Relaxed structures: Pm-3m RuAl(100) on Amm2 La4O4Se3(100)

6 cells of RuAl(100) on 2 of La4O4Se3(100), with [011] along [010]; the film is strained by +4.1% and −2.9% in the plane and +0.0% along its normal. The learned potential PET-MAD placed the film on the substrate, for up to three pairs of terminations. DFT then relaxed up to 6 Å on each side of the interface, with the rest of the substrate held and the rest of the film rigid, and the same atoms of each slab alone.

The interface (24 Al, 24 La, 24 O, 24 Ru and 18 Se atoms), relaxed in r2SCAN+rVV10:
114
Lattice="4.092 0 0 0 13.1573 0 0 0 51.2" pbc="T T F"
Se 0.004 4.23 6.884
O 4.091 7.724 7.118
La 2.042 6.56 7.169
La 2.044 2.468 8.784
O 0.001 1.398 8.979
La 4.089 9.019 9.046
O 2.045 7.853 9.098
Se 4.092 4.755 9.688
Se 2.048 11.379 9.793
La 4.091 0.333 11.006
O 2.045 1.597 11.072
La 2.046 6.714 11.187
O 4.09 8.06 11.162
Se 0 4.714 12.32
Se 2.046 11.293 12.32
O 0 1.182 13.264
La 2.046 2.442 13.325
O 2.046 7.76 13.264
La 0 9.021 13.325
La 0 0 15.344
O 2.046 1.143 15.344
Se 0 4.079 15.344
La 2.046 6.578 15.344
O 0 7.721 15.344
Se 2.046 10.658 15.344
O 0 1.182 17.424
La 2.046 2.442 17.363
O 2.046 7.76 17.424
La 0 9.021 17.363
Se 0 4.714 18.368
Se 2.046 11.293 18.368
La 0 0.24 19.611
O 2.046 1.531 19.611
La 2.046 6.819 19.611
O 0 8.11 19.611
Se 0 4.714 20.855
Se 2.046 11.293 20.855
O 0 1.182 21.798
O 2.046 7.76 21.798
La 2.046 2.442 21.859
La 0 9.021 21.859
La 0 0 23.878
O 2.046 1.143 23.878
Se 0 4.079 23.878
La 2.046 6.578 23.878
O 0 7.721 23.878
Se 2.046 10.658 23.878
La 2.046 2.442 25.898
La 0 9.021 25.898
O 0 1.182 25.959
O 2.046 7.76 25.959
Se 4.091 4.426 27.636
Se 2.046 10.953 27.717
La 4.091 0.125 28.043
O 2.045 1.376 27.994
O 4.091 8.027 28.022
La 2.045 6.893 28.231
O 4.09 1.449 30.003
La 2.044 2.703 29.971
O 2.045 8.315 29.975
La 4.091 9.397 29.965
Se 4.091 5.08 30.064
Se 2.043 11.351 31.499
La 4.089 0.392 32.052
O 2.043 1.759 32.101
Se 2.036 8.307 32.904
Ru 2.037 10.661 34.013
Ru 2.039 1.939 34.138
Ru 4.082 8.504 34.142
Ru 4.081 4.601 34.174
Ru 2.038 6.213 34.229
Ru 4.083 12.989 34.403
Al 4.083 10.667 35.533
Al 4.084 2.122 35.592
Al 2.036 4.042 35.646
Al 4.083 6.504 35.732
Al 2.037 8.592 35.731
Al 2.037 12.943 35.68
Ru 2.037 1.982 37.117
Ru 4.082 4.224 37.104
Ru 2.037 6.358 37.119
Ru 4.083 8.595 37.144
Ru 2.037 10.764 37.096
Ru 4.083 12.95 37.095
Al 4.083 2.002 38.596
Al 2.037 4.178 38.608
Al 4.083 6.39 38.621
Al 2.037 8.578 38.617
Al 4.083 10.779 38.598
Al 2.037 12.95 38.613
Ru 2.037 1.996 40.079
Ru 4.083 4.189 40.079
Ru 2.037 6.382 40.079
Ru 4.083 8.575 40.079
Ru 2.037 10.768 40.079
Ru 4.083 12.961 40.079
Al 4.083 1.996 41.526
Al 2.037 4.189 41.526
Al 4.083 6.382 41.526
Al 2.037 8.575 41.526
Al 4.083 10.768 41.526
Al 2.037 12.961 41.526
Ru 2.036 1.992 43.084
Ru 4.082 4.185 43.084
Ru 2.036 6.378 43.084
Ru 4.082 8.571 43.084
Ru 2.036 10.764 43.084
Ru 4.082 12.957 43.084
Al 4.083 1.996 44.346
Al 2.037 4.189 44.346
Al 4.083 6.382 44.346
Al 2.037 8.575 44.346
Al 4.083 10.767 44.346
Al 2.037 12.96 44.346

The strained slab of Pm-3m RuAl(100) alone (24 Al and 24 Ru atoms), relaxed in r2SCAN+rVV10:
48
Lattice="4.092 0 0 0 13.1573 0 0 0 24" pbc="T T F"
Ru 4.08 0.129 6.965
Ru 2.034 1.663 6.965
Ru 4.08 4.515 6.965
Ru 2.034 6.048 6.965
Ru 4.08 8.9 6.965
Ru 2.034 10.434 6.965
Al 4.08 2.152 8.414
Al 2.034 4.025 8.414
Al 4.08 6.538 8.415
Al 2.034 8.411 8.414
Al 4.08 10.924 8.414
Al 2.034 12.797 8.414
Ru 2.034 1.936 9.839
Ru 4.08 4.242 9.839
Ru 2.034 6.322 9.839
Ru 4.08 8.628 9.839
Ru 2.034 10.707 9.839
Ru 4.08 13.013 9.839
Al 4.08 2.026 11.343
Al 2.034 4.152 11.343
Al 4.08 6.412 11.343
Al 2.034 8.538 11.343
Al 4.08 10.798 11.343
Al 2.034 12.923 11.343
Ru 2.034 1.993 12.8
Ru 4.08 4.186 12.8
Ru 2.034 6.378 12.8
Ru 4.08 8.571 12.8
Ru 2.034 10.764 12.8
Ru 4.08 12.957 12.8
Al 4.08 1.992 14.247
Al 2.034 4.185 14.247
Al 4.08 6.378 14.247
Al 2.034 8.571 14.247
Al 4.08 10.764 14.247
Al 2.034 12.957 14.247
Ru 2.033 1.989 15.805
Ru 4.079 4.182 15.805
Ru 2.033 6.375 15.805
Ru 4.079 8.567 15.805
Ru 2.033 10.76 15.805
Ru 4.079 12.953 15.805
Al 4.08 1.992 17.067
Al 2.034 4.185 17.067
Al 4.08 6.378 17.067
Al 2.034 8.571 17.067
Al 4.08 10.764 17.067
Al 2.034 12.957 17.067

The interface (24 Al, 24 La, 24 O, 24 Ru and 18 Se atoms), relaxed in r2SCAN+rVV10:
114
Lattice="4.092 0 0 0 13.1573 0 0 0 51.2" pbc="T T F"
Se 0.004 4.23 6.703
O 4.091 7.724 6.937
La 2.042 6.56 6.988
La 2.044 2.468 8.603
O 0.001 1.398 8.798
O 2.045 7.853 8.917
La 4.089 9.019 8.864
Se 4.092 4.755 9.507
Se 2.048 11.379 9.612
La 4.091 0.333 10.825
O 2.045 1.597 10.891
La 2.046 6.714 11.006
O 4.09 8.06 10.981
Se 0 4.714 12.139
Se 2.046 11.293 12.139
O 0 1.182 13.083
La 2.046 2.442 13.144
O 2.046 7.76 13.083
La 0 9.021 13.144
La 0 0 15.163
O 2.046 1.143 15.163
Se 0 4.079 15.163
La 2.046 6.578 15.163
O 0 7.721 15.163
Se 2.046 10.658 15.163
O 0 1.182 17.244
La 2.046 2.442 17.182
O 2.046 7.76 17.244
La 0 9.021 17.182
Se 0 4.714 18.187
Se 2.046 11.293 18.187
La 0 0.24 19.43
O 2.046 1.531 19.43
La 2.046 6.819 19.43
O 0 8.11 19.43
Se 0 4.714 20.674
Se 2.046 11.293 20.674
O 0 1.182 21.617
O 2.046 7.76 21.617
La 2.046 2.442 21.678
La 0 9.021 21.678
La 0 0 23.697
O 2.046 1.143 23.697
Se 0 4.079 23.697
La 2.046 6.578 23.697
O 0 7.721 23.697
Se 2.046 10.658 23.697
La 2.046 2.442 25.717
La 0 9.021 25.717
O 0 1.182 25.778
O 2.046 7.76 25.778
Se 2.046 11.272 26.646
Se 0 4.231 27.85
La 4.091 0.21 27.869
O 2.045 1.402 27.894
La 2.046 6.655 27.913
O 0 7.964 27.896
Se 2.044 11.174 29.162
O 2.046 7.668 29.935
O 4.09 1.264 29.988
La 2.044 2.623 29.998
La 0 8.756 30.127
La 4.088 12.917 31.662
Se 0.001 4.035 31.947
Se 2.046 10.417 32.022
O 2.04 0.756 32.25
Al 2.036 0.883 34.086
Al 4.08 3.027 34.194
Al 2.03 5.079 34.35
Al 4.078 7.288 34.413
Al 2.032 9.553 34.351
Al 4.077 11.596 34.579
Ru 4.08 0.736 35.452
Ru 2.033 2.938 35.621
Ru 2.032 7.305 35.599
Ru 4.077 5.121 35.717
Ru 4.078 9.466 35.716
Ru 2.031 11.733 35.779
Al 2.033 0.785 37.118
Al 4.079 2.888 37.132
Al 2.031 5.114 37.195
Al 4.078 7.29 37.21
Al 2.032 9.487 37.215
Al 4.078 11.71 37.255
Ru 4.078 0.742 38.648
Ru 2.032 2.922 38.667
Ru 4.078 5.096 38.687
Ru 2.032 7.3 38.673
Ru 4.078 9.499 38.696
Ru 2.032 11.707 38.697
Al 2.032 0.729 40.131
Al 4.078 2.922 40.131
Al 2.032 5.114 40.131
Al 4.078 7.307 40.131
Al 2.032 9.5 40.131
Al 4.078 11.693 40.131
Ru 4.079 0.73 41.622
Ru 2.033 2.923 41.622
Ru 4.079 5.116 41.622
Ru 2.033 7.308 41.622
Ru 4.079 9.501 41.622
Ru 2.033 11.694 41.622
Al 2.033 0.727 43.093
Al 4.079 2.92 43.093
Al 2.033 5.113 43.093
Al 4.079 7.306 43.093
Al 2.033 9.499 43.093
Al 4.079 11.692 43.093
Ru 4.08 0.729 44.479
Ru 2.034 2.922 44.479
Ru 4.08 5.115 44.479
Ru 2.034 7.308 44.479
Ru 4.08 9.501 44.479
Ru 2.034 11.693 44.479

The strained slab of Pm-3m RuAl(100) alone (24 Al and 24 Ru atoms), relaxed in r2SCAN+rVV10:
48
Lattice="4.092 0 0 0 13.1573 0 0 0 24" pbc="T T F"
Al 2.03 0.722 6.986
Al 4.076 2.915 6.986
Al 2.03 5.108 6.986
Al 4.076 7.301 6.986
Al 2.03 9.494 6.986
Al 4.076 11.686 6.986
Ru 4.076 0.722 8.197
Ru 2.03 2.915 8.198
Ru 4.076 5.108 8.198
Ru 2.03 7.301 8.198
Ru 4.076 9.494 8.198
Ru 2.03 11.687 8.198
Al 2.03 0.723 9.774
Al 4.076 2.915 9.774
Al 2.03 5.108 9.774
Al 4.076 7.301 9.774
Al 2.03 9.494 9.774
Al 4.076 11.687 9.774
Ru 4.076 0.723 11.238
Ru 2.03 2.916 11.238
Ru 4.076 5.109 11.238
Ru 2.03 7.302 11.238
Ru 4.076 9.495 11.238
Ru 2.03 11.687 11.238
Al 2.03 0.723 12.696
Al 4.076 2.916 12.696
Al 2.03 5.109 12.696
Al 4.076 7.302 12.696
Al 2.03 9.495 12.696
Al 4.076 11.687 12.696
Ru 4.077 0.724 14.187
Ru 2.031 2.917 14.187
Ru 4.077 5.11 14.187
Ru 2.031 7.303 14.187
Ru 4.077 9.496 14.187
Ru 2.031 11.688 14.187
Al 2.031 0.722 15.658
Al 4.077 2.915 15.658
Al 2.031 5.107 15.658
Al 4.077 7.3 15.658
Al 2.031 9.493 15.658
Al 4.077 11.686 15.658
Ru 4.079 0.723 17.044
Ru 2.033 2.916 17.044
Ru 4.079 5.109 17.044
Ru 2.033 7.302 17.044
Ru 4.079 9.495 17.044
Ru 2.033 11.688 17.044
